Relaxed crystal structures

BaGeAs2O6 (Pa-3), relaxed in r2SCAN:
{"group": "Pa-3", "cell": {"a": 8.28}, "sites": [["Ge", "4a", 0, 0, 0], ["Ba", "4b", 0.5, 0.5, 0.5], ["As", "8c", 0.275, 0.275, 0.275], ["O", "24d", 0.1957, 0.1047, 0.9374]]}

KAs3O6 (Pa-3), no spin, relaxed in r2SCAN:
{"group": "Pa-3", "cell": {"a": 8.124}, "sites": [["As", "4a", 0, 0, 0], ["K", "4b", 0.5, 0.5, 0.5], ["As", "8c", 0.2777, 0.2777, 0.2777], ["O", "24d", 0.1995, 0.0922, 0.9417]]}

BaNb2WO6 (P-62m), relaxed in r2SCAN:
{"group": "P-62m", "cell": {"a": 5.008, "c": 6.786}, "sites": [["W", "1a", 0, 0, 0], ["Ba", "1b", 0, 0, 0.5], ["Nb", "2c", "1/3", "2/3", 0], ["O", "6i", 0.3267, 0, 0.1872]]}

BaNb2WO6 (Amm2), no spin, relaxed in r2SCAN:
{"group": "Amm2", "cell": {"a": 6.699, "b": 8.683, "c": 5.003}, "sites": [["W", "2a", 0, 0, 0], ["Nb", "4d", 0, 0.3327, -0.0021], ["Ba", "2b", 0.5, 0, 0.661], ["O", "4c", 0.1898, 0, 0.3247], ["O", "8f", 0.1895, 0.163, 0.8357]]}

BaNb2MoO6 (Cmcm), relaxed in r2SCAN:
{"group": "Cmcm", "cell": {"a": 8.694, "b": 5.006, "c": 13.382}, "sites": [["Ba", "4a", 0, 0, 0], ["Mo", "4c", 0, 0.331, 0.25], ["Nb", "8g", 0.3327, 0.3287, 0.25], ["O", "8f", 0, 0.6629, 0.1554], ["O", "16h", 0.1665, 0.1632, 0.1556]]}

BaTa2MoO6 (P-62m), relaxed in r2SCAN:
{"group": "P-62m", "cell": {"a": 5.009, "c": 6.703}, "sites": [["Mo", "1a", 0, 0, 0], ["Ba", "1b", 0, 0, 0.5], ["Ta", "2c", "1/3", "2/3", 0], ["O", "6i", 0.34, 0, 0.189]]}

BaHfW2O6 (Amm2), relaxed in r2SCAN:
{"group": "Amm2", "cell": {"a": 6.712, "b": 8.665, "c": 5.023}, "sites": [["Hf", "2a", 0, 0, 0], ["W", "4d", 0, 0.3326, -0.0023], ["Ba", "2b", 0.5, 0, 0.6664], ["O", "4c", 0.1894, 0, 0.3416], ["O", "8f", 0.19, 0.1718, 0.8263]]}

BaV2WO6 (P-62m), relaxed in r2SCAN:
{"group": "P-62m", "cell": {"a": 4.768, "c": 6.713}, "sites": [["W", "1a", 0, 0, 0], ["Ba", "1b", 0, 0, 0.5], ["V", "2c", "1/3", "2/3", 0], ["O", "6i", 0.3369, 0, 0.1816]]}

BaV2WO6 (Amm2), relaxed in r2SCAN:
{"group": "Amm2", "cell": {"a": 6.63, "b": 8.257, "c": 4.786}, "sites": [["W", "2a", 0, 0, 0], ["V", "4d", 0, 0.3327, -0.0012], ["Ba", "2b", 0.5, 0, 0.6567], ["O", "4c", 0.1829, 0, 0.3328], ["O", "8f", 0.1835, 0.1685, 0.8321]]}

BaPbHf2O6 (R3), relaxed in r2SCAN:
{"group": "R3", "cell": {"a": 5.877, "c": 14.476}, "sites": [["Hf", "3a", 0, 0, 0.006], ["Hf", "3a", 0, 0, 0.5022], ["Ba", "3a", 0, 0, 0.2563], ["Pb", "3a", 0, 0, 0.778], ["O", "9b", 0.1453, 0.3357, 0.0824], ["O", "9b", 0.8569, 0.6799, 0.9103]]}
